Relaxed structures from a DFT study of interstitial Cu at the perfect 60° dislocation in Si (Fd-3m)

They can include metastable forms and reference structures, such as a clean host or a free molecule. Learned potentials proposed many of the starting structures, and made any amorphous part.

The defect in the dipole's cell (CuSi576, charge -3), relaxed in r2SCAN:
577
Lattice="18.2425 -18.9558 -1.0481 21.6862 18.9558 0.6063 0 0 15.3992" pbc="T T T"
Si 23.835 -0.404 -0.199
Si 25.979 0.434 -0.249
Si 17.635 -2.763 -0.056
Si 19.844 -16.198 0.01
Si 22.121 -15.391 0.024
Si 15.484 -3.599 0.01
Si 22.122 -3.56 -0.025
Si 24.333 -2.741 -0.005
Si 15.507 -15.443 0.066
Si 15.656 -13.091 0.134
Si 22.291 -13.027 0.075
Si 17.861 -12.252 0.09
Si 24.56 -12.265 0.118
Si 17.904 -9.893 0.109
Si 24.608 -9.874 0.118
Si 20.114 -9.083 0.087
Si 13.505 -6.836 0.147
Si 20.062 -6.721 0.058
Si 26.856 -6.655 0.138
Si 15.648 -5.953 0.09
Si 22.275 -5.924 0.06
Si 29.107 -3.32 0.144
Si 11.294 -3.179 0.145
Si 13.548 -9.156 0.174
Si 26.862 -9.078 0.179
Si 29.108 -5.774 0.199
Si 11.347 -9.887 0.339
Si 10.886 -0.931 0.33
Si 31.546 -2.647 0.351
Si 9.125 -6.141 0.48
Si 38.815 -0.436 0.521
Si 32.248 -0.337 0.45
Si 34.524 0.383 0.521
Si 6.906 -6.777 0.6
Si 9.136 -3.854 0.589
Si 34.973 2.719 0.727
Si 4.968 -2.736 0.755
Si 30.806 3.835 0.884
Si 33.036 6.761 0.875
Si 5.419 -0.401 0.969
Si 7.696 0.315 1.038
Si 1.147 0.421 0.977
Si 30.818 6.123 0.991
Si 29.056 0.909 1.13
Si 8.402 2.62 1.136
Si 28.595 9.871 1.133
Si 28.645 3.159 1.31
Si 10.842 3.284 1.345
Si 10.846 5.736 1.303
Si 26.432 6.832 1.309
Si 13.093 9.037 1.329
Si 26.391 9.148 1.29
Si 24.287 13.08 1.341
Si 24.458 3.588 1.436
Si 17.678 5.907 1.424
Si 24.293 5.942 1.365
Si 13.098 6.618 1.367
Si 19.886 6.713 1.413
Si 19.831 9.074 1.389
Si 15.342 9.846 1.376
Si 22.039 9.89 1.357
Si 15.392 12.237 1.379
Si 22.081 12.246 1.385
Si 17.658 13.009 1.413
Si 24.433 15.431 1.414
Si 15.626 2.719 1.492
Si 22.31 2.751 1.517
Si 17.833 3.543 1.503
Si 17.83 15.372 1.467
Si 20.103 16.185 1.476
Si 13.977 -0.462 1.675
Si 20.549 -0.412 1.719
Si 27.187 -0.298 1.716
Si 16.117 0.383 1.663
Si 22.726 0.41 1.717
Si 18.778 -15.397 1.948
Si 18.769 -3.567 1.886
Si 14.38 -2.812 1.931
Si 20.955 -2.759 1.877
Si 16.548 -16.248 1.97
Si 18.95 -13.038 2.004
Si 21.185 -12.231 2.001
Si 21.235 -9.865 2.013
Si 16.806 -9.101 2.039
Si 23.472 -9.076 2.032
Si 16.748 -6.746 2.016
Si 23.434 -6.698 1.998
Si 18.933 -5.928 1.975
Si 25.669 -5.883 2.039
Si 12.363 -3.907 2.049
Si 25.556 -3.498 1.956
Si 27.796 -2.61 2.002
Si 14.592 -12.272 2.067
Si 14.622 -9.933 2.096
Si 27.982 -9.927 2.122
Si 30.233 -6.633 2.149
Si 12.438 -6.191 2.124
Si 32.517 -5.893 2.248
Si 10.241 -9.165 2.302
Si 32.64 -3.508 2.285
Si 34.98 -2.773 2.348
Si 31.176 0.699 2.266
Si 10.23 -6.864 2.365
Si 35.516 -0.448 2.444
Si 5.857 -5.954 2.549
Si 8.114 -2.947 2.55
Si 37.777 0.374 2.458
Si 5.922 -3.625 2.647
Si 33.973 3.599 2.667
Si 10.84 -0.899 2.777
Si 31.764 2.927 2.751
Si 34.07 5.932 2.77
Si 2.185 -0.391 2.904
Si 4.465 0.419 2.941
Si 8.56 -0.664 2.958
Si 4.963 2.75 2.997
Si 29.72 6.827 2.965
Si 29.699 9.131 3.028
Si 7.303 3.471 3.064
Si 7.43 5.859 3.1
Si 27.544 6.066 3.212
Si 9.715 6.596 3.204
Si 11.968 9.892 3.231
Si 25.303 9.948 3.211
Si 12.151 2.618 3.324
Si 27.632 3.745 3.325
Si 14.289 5.863 3.31
Si 21.006 5.924 3.34
Si 16.522 6.682 3.339
Si 23.184 6.75 3.283
Si 16.481 9.06 3.308
Si 23.128 9.099 3.272
Si 18.716 9.855 3.317
Si 18.764 12.22 3.334
Si 25.333 12.274 3.251
Si 20.999 13.031 3.325
Si 18.998 2.749 3.448
Si 25.55 2.805 3.376
Si 14.399 3.483 3.385
Si 21.178 3.568 3.423
Si 21.173 15.388 3.39
Si 23.409 16.231 3.37
Si 12.689 0.299 3.503
Si 17.231 -0.424 3.629
Si 19.395 0.403 3.616
Si 26.088 0.492 3.64
Si 23.925 -0.386 3.666
Si 22.126 -3.549 3.826
Si 17.647 -2.767 3.803
Si 19.841 -16.196 3.863
Si 15.489 -15.442 3.902
Si 22.115 -15.383 3.874
Si 22.289 -13.021 3.925
Si 17.858 -12.253 3.937
Si 20.114 -9.081 3.936
Si 20.064 -6.716 3.906
Si 15.648 -5.959 3.946
Si 22.278 -5.917 3.91
Si 15.498 -3.604 3.857
Si 11.216 -3 3.859
Si 24.341 -2.732 3.853
Si 15.649 -13.087 3.972
Si 24.558 -12.259 3.965
Si 17.903 -9.892 3.958
Si 24.606 -9.869 3.967
Si 26.859 -9.074 4.027
Si 26.849 -6.65 3.988
Si 29.097 -5.767 4.045
Si 29.087 -3.315 3.991
Si 13.552 -9.188 4.054
Si 13.518 -6.876 4.051
Si 11.344 -9.911 4.194
Si 31.509 -2.65 4.193
Si 32.068 -0.314 4.215
Si 9.134 -6.096 4.319
Si 34.413 0.396 4.329
Si 6.918 -6.752 4.442
Si 9.128 -3.795 4.414
Si 38.804 -0.439 4.374
Si 4.995 -2.737 4.621
Si 34.945 2.72 4.559
Si 33.025 6.734 4.731
Si 1.122 0.428 4.821
Si 30.805 3.776 4.757
Si 5.524 -0.414 4.861
Si 30.808 6.076 4.851
Si 7.868 0.294 4.976
Si 8.435 2.628 4.997
Si 28.601 9.893 4.978
Si 26.423 6.87 5.107
Si 26.391 9.179 5.113
Si 10.857 3.294 5.203
Si 10.852 5.743 5.157
Si 24.286 5.972 5.199
Si 13.1 6.627 5.214
Si 13.09 9.05 5.174
Si 19.832 9.072 5.241
Si 15.342 9.85 5.224
Si 22.042 9.885 5.212
Si 15.388 12.24 5.227
Si 22.085 12.243 5.24
Si 24.294 13.074 5.204
Si 15.618 2.719 5.341
Si 28.699 3.002 5.268
Si 24.436 3.63 5.274
Si 17.677 5.904 5.276
Si 19.887 6.709 5.267
Si 17.655 13.007 5.262
Si 17.824 15.369 5.314
Si 24.452 15.428 5.279
Si 20.096 16.183 5.323
Si 22.302 2.766 5.354
Si 17.832 3.538 5.355
Si 13.848 -0.506 5.499
Si 16.017 0.372 5.498
Si 22.723 0.428 5.536
Si 20.563 -0.406 5.551
Si 27.223 -0.334 5.613
Si 18.78 -3.566 5.743
Si 20.967 -2.753 5.734
Si 16.524 -16.244 5.816
Si 18.764 -15.4 5.797
Si 18.943 -5.926 5.828
Si 12.292 -3.741 5.813
Si 25.552 -3.504 5.817
Si 14.381 -2.815 5.768
Si 18.943 -13.042 5.855
Si 14.606 -12.287 5.923
Si 21.18 -12.233 5.853
Si 21.232 -9.867 5.864
Si 16.812 -9.098 5.891
Si 23.469 -9.078 5.883
Si 16.758 -6.742 5.868
Si 23.431 -6.699 5.851
Si 12.39 -6.067 5.941
Si 25.665 -5.887 5.897
Si 27.793 -2.636 5.871
Si 14.639 -9.959 5.956
Si 27.982 -9.919 5.972
Si 30.231 -6.622 5.999
Si 10.245 -9.15 6.143
Si 32.515 -5.883 6.094
Si 32.639 -3.494 6.126
Si 10.222 -6.845 6.205
Si 34.975 -2.767 6.192
Si 31.349 0.641 6.229
Si 35.452 -0.432 6.263
Si 37.741 0.379 6.294
Si 29.059 0.892 6.3
Si 5.874 -5.95 6.404
Si 8.175 -2.947 6.424
Si 5.966 -3.617 6.512
Si 34.009 3.604 6.529
Si 31.816 2.92 6.621
Si 34.083 5.934 6.625
Si 2.165 -0.388 6.727
Si 4.425 0.432 6.747
Si 4.964 2.756 6.838
Si 29.716 6.84 6.807
Si 8.761 -0.722 6.917
Si 7.304 3.488 6.903
Si 7.43 5.872 6.944
Si 29.704 9.144 6.871
Si 27.503 6.181 7.033
Si 27.568 3.9 7.095
Si 9.715 6.606 7.053
Si 23.197 6.743 7.142
Si 23.136 9.093 7.129
Si 11.967 9.901 7.079
Si 25.322 9.92 7.073
Si 25.351 12.258 7.108
Si 12.154 2.588 7.182
Si 25.535 2.838 7.184
Si 14.396 3.476 7.236
Si 14.285 5.861 7.159
Si 21.015 5.92 7.193
Si 16.517 6.68 7.188
Si 16.477 9.058 7.156
Si 18.712 9.852 7.167
Si 18.759 12.217 7.183
Si 20.993 13.027 7.174
Si 21.163 15.384 7.235
Si 23.393 16.235 7.211
Si 19.004 2.749 7.299
Si 21.186 3.563 7.276
Si 17.232 -0.418 7.447
Si 12.752 0.273 7.428
Si 25.937 0.513 7.406
Si 23.824 -0.389 7.495
Si 19.41 0.404 7.45
Si 17.637 -2.761 7.645
Si 19.843 -16.198 7.708
Si 22.12 -15.39 7.722
Si 15.486 -3.599 7.711
Si 22.141 -3.544 7.682
Si 24.354 -2.712 7.715
Si 15.491 -15.445 7.769
Si 15.65 -13.093 7.835
Si 22.291 -13.026 7.774
Si 17.857 -12.252 7.79
Si 24.56 -12.262 7.817
Si 17.904 -9.892 7.809
Si 24.608 -9.87 7.818
Si 20.116 -9.078 7.788
Si 13.505 -6.838 7.847
Si 20.068 -6.714 7.76
Si 26.853 -6.648 7.844
Si 15.648 -5.953 7.79
Si 22.282 -5.912 7.765
Si 11.294 -3.18 7.845
Si 13.548 -9.158 7.875
Si 26.861 -9.073 7.881
Si 29.103 -5.769 7.906
Si 29.108 -3.321 7.851
Si 11.347 -9.891 8.04
Si 10.887 -0.931 8.03
Si 31.535 -2.655 8.055
Si 9.125 -6.142 8.18
Si 38.803 -0.433 8.21
Si 32.183 -0.341 8.169
Si 34.474 0.385 8.231
Si 6.907 -6.779 8.299
Si 9.136 -3.855 8.289
Si 34.951 2.716 8.431
Si 4.968 -2.736 8.454
Si 30.808 3.819 8.585
Si 33.035 6.756 8.576
Si 5.421 -0.402 8.668
Si 7.697 0.316 8.737
Si 1.14 0.422 8.67
Si 28.905 0.953 8.706
Si 30.821 6.11 8.693
Si 8.402 2.621 8.835
Si 28.597 9.869 8.832
Si 28.639 3.192 9.01
Si 10.842 3.287 9.043
Si 10.847 5.74 9.001
Si 26.438 6.821 9.014
Si 13.088 9.051 9.022
Si 26.395 9.14 8.993
Si 24.287 13.077 9.042
Si 24.458 3.597 9.132
Si 17.678 5.908 9.123
Si 24.293 5.944 9.064
Si 13.097 6.627 9.061
Si 19.889 6.709 9.114
Si 19.832 9.071 9.09
Si 15.341 9.852 9.073
Si 22.041 9.883 9.062
Si 15.386 12.244 9.076
Si 22.083 12.241 9.087
Si 17.654 13.012 9.11
Si 24.434 15.429 9.114
Si 15.628 2.721 9.192
Si 22.312 2.752 9.213
Si 17.836 3.545 9.202
Si 17.823 15.377 9.162
Si 20.099 16.187 9.172
Si 13.979 -0.461 9.375
Si 20.556 -0.409 9.422
Si 27.038 -0.301 9.363
Si 16.119 0.384 9.362
Si 22.733 0.415 9.422
Si 18.777 -15.396 9.644
Si 18.773 -3.564 9.587
Si 14.379 -2.812 9.63
Si 20.961 -2.755 9.581
Si 16.547 -16.248 9.666
Si 18.951 -13.037 9.702
Si 21.186 -12.228 9.7
Si 21.239 -9.861 9.712
Si 16.802 -9.105 9.739
Si 23.476 -9.068 9.732
Si 16.747 -6.748 9.716
Si 23.447 -6.688 9.702
Si 18.933 -5.926 9.675
Si 12.363 -3.908 9.749
Si 25.584 -3.483 9.675
Si 27.853 -2.625 9.742
Si 14.579 -12.285 9.768
Si 14.616 -9.942 9.796
Si 27.983 -9.928 9.821
Si 12.437 -6.192 9.824
Si 25.686 -5.878 9.758
Si 30.231 -6.636 9.859
Si 10.24 -9.168 10.002
Si 32.515 -5.895 9.951
Si 32.642 -3.511 9.987
Si 34.979 -2.769 10.047
Si 31.104 0.618 10.039
Si 10.229 -6.866 10.065
Si 35.515 -0.444 10.136
Si 5.856 -5.955 10.248
Si 8.114 -2.947 10.249
Si 37.775 0.375 10.15
Si 5.922 -3.625 10.346
Cu 29.142 -0.684 10.44
Si 33.932 3.565 10.376
Si 10.84 -0.899 10.477
Si 31.709 2.879 10.47
Si 34.054 5.908 10.472
Si 2.184 -0.391 10.596
Si 4.464 0.419 10.636
Si 8.56 -0.664 10.657
Si 4.963 2.75 10.695
Si 29.721 6.821 10.664
Si 29.698 9.126 10.728
Si 7.303 3.472 10.762
Si 7.43 5.86 10.798
Si 27.551 6.045 10.92
Si 9.716 6.597 10.903
Si 11.967 9.893 10.931
Si 25.305 9.942 10.913
Si 12.151 2.62 11.023
Si 27.642 3.716 11.05
Si 14.288 5.868 11.006
Si 21.007 5.916 11.044
Si 16.521 6.684 11.037
Si 23.19 6.733 10.993
Si 16.479 9.062 11.006
Si 23.132 9.087 10.978
Si 18.714 9.854 11.016
Si 18.763 12.22 11.031
Si 25.333 12.27 10.952
Si 20.998 13.03 11.023
Si 18.998 2.747 11.147
Si 25.551 2.796 11.071
Si 14.399 3.487 11.081
Si 21.18 3.559 11.123
Si 21.171 15.388 11.085
Si 23.408 16.232 11.067
Si 12.689 0.3 11.201
Si 17.232 -0.424 11.329
Si 19.396 0.402 11.316
Si 23.915 -0.392 11.372
Si 26.075 0.498 11.355
Si 22.13 -3.552 11.525
Si 17.645 -2.767 11.501
Si 19.843 -16.195 11.558
Si 15.494 -15.437 11.599
Si 22.116 -15.384 11.571
Si 22.289 -13.022 11.623
Si 17.86 -12.251 11.636
Si 20.116 -9.08 11.634
Si 20.066 -6.715 11.604
Si 15.647 -5.96 11.645
Si 22.281 -5.918 11.611
Si 15.496 -3.604 11.555
Si 11.215 -3.001 11.559
Si 24.345 -2.731 11.557
Si 15.652 -13.084 11.671
Si 24.558 -12.261 11.664
Si 17.904 -9.891 11.656
Si 24.609 -9.872 11.665
Si 26.863 -9.081 11.728
Si 13.517 -6.877 11.75
Si 26.861 -6.668 11.695
Si 29.127 -3.336 11.702
Si 13.55 -9.19 11.753
Si 29.113 -5.802 11.777
Si 11.343 -9.914 11.893
Si 31.533 -2.651 11.904
Si 32.156 -0.327 11.938
Si 9.133 -6.096 12.018
Si 6.916 -6.753 12.141
Si 9.127 -3.796 12.113
Si 38.812 -0.44 12.063
Si 34.473 0.399 12.054
Si 4.993 -2.737 12.32
Si 34.955 2.724 12.261
Si 33.024 6.73 12.432
Si 1.126 0.428 12.514
Si 30.8 3.777 12.471
Si 5.521 -0.413 12.558
Si 30.806 6.078 12.554
Si 7.866 0.294 12.674
Si 8.434 2.627 12.695
Si 28.599 9.892 12.676
Si 26.426 6.858 12.811
Si 26.391 9.17 12.814
Si 10.857 3.293 12.901
Si 10.852 5.742 12.855
Si 24.295 5.945 12.912
Si 13.1 6.626 12.913
Si 13.09 9.047 12.874
Si 19.831 9.069 12.941
Si 15.341 9.848 12.924
Si 22.041 9.883 12.912
Si 15.39 12.237 12.927
Si 22.084 12.242 12.939
Si 24.292 13.075 12.901
Si 15.615 2.72 13.038
Si 28.716 2.972 13.005
Si 24.45 3.589 12.992
Si 17.674 5.903 12.975
Si 19.886 6.706 12.967
Si 17.655 13.007 12.96
Si 17.827 15.368 13.011
Si 24.449 15.43 12.977
Si 20.097 16.184 13.019
Si 22.303 2.753 13.061
Si 17.83 3.536 13.053
Si 13.846 -0.506 13.197
Si 16.015 0.373 13.196
Si 22.715 0.411 13.241
Si 20.555 -0.416 13.253
Si 27.286 -0.337 13.316
Si 18.774 -3.571 13.439
Si 20.959 -2.76 13.428
Si 16.534 -16.244 13.511
Si 18.771 -15.4 13.494
Si 23.434 -6.704 13.549
Si 18.941 -5.929 13.525
Si 12.291 -3.741 13.512
Si 25.562 -3.517 13.508
Si 14.38 -2.815 13.466
Si 18.946 -13.042 13.553
Si 14.61 -12.285 13.622
Si 21.182 -12.234 13.551
Si 21.232 -9.868 13.562
Si 16.812 -9.098 13.589
Si 23.471 -9.082 13.582
Si 16.756 -6.743 13.566
Si 12.389 -6.067 13.64
Si 25.67 -5.896 13.592
Si 27.811 -2.656 13.561
Si 14.64 -9.957 13.655
Si 27.986 -9.927 13.673
Si 30.245 -6.655 13.711
Si 10.243 -9.15 13.842
Si 32.522 -5.894 13.8
Si 32.655 -3.505 13.832
Si 10.22 -6.845 13.904
Si 34.99 -2.771 13.895
Si 31.402 0.642 13.923
Si 35.509 -0.442 13.969
Si 37.777 0.375 13.996
Si 5.873 -5.949 14.103
Si 8.174 -2.947 14.123
Si 29.117 0.869 14.075
Si 5.965 -3.617 14.211
Si 34.021 3.609 14.232
Si 31.83 2.928 14.327
Si 34.087 5.938 14.326
Si 2.163 -0.387 14.426
Si 4.424 0.431 14.446
Si 4.963 2.755 14.537
Si 29.712 6.846 14.506
Si 8.759 -0.721 14.616
Si 7.303 3.486 14.603
Si 7.43 5.869 14.644
Si 29.701 9.148 14.569
Si 27.504 6.171 14.738
Si 27.573 3.886 14.81
Si 9.716 6.601 14.754
Si 23.197 6.737 14.843
Si 23.136 9.091 14.828
Si 11.975 9.881 14.791
Si 25.319 9.923 14.769
Si 25.349 12.261 14.805
Si 12.152 2.588 14.882
Si 25.559 2.788 14.915
Si 14.394 3.475 14.935
Si 14.284 5.859 14.86
Si 21.014 5.917 14.894
Si 16.516 6.678 14.888
Si 16.477 9.056 14.856
Si 18.711 9.853 14.866
Si 18.76 12.218 14.882
Si 20.992 13.03 14.872
Si 21.163 15.387 14.933
Si 23.393 16.237 14.909
Si 18.999 2.745 14.998
Si 21.182 3.558 14.977
Si 17.225 -0.421 15.145
Si 12.752 0.273 15.127
Si 19.401 0.398 15.148
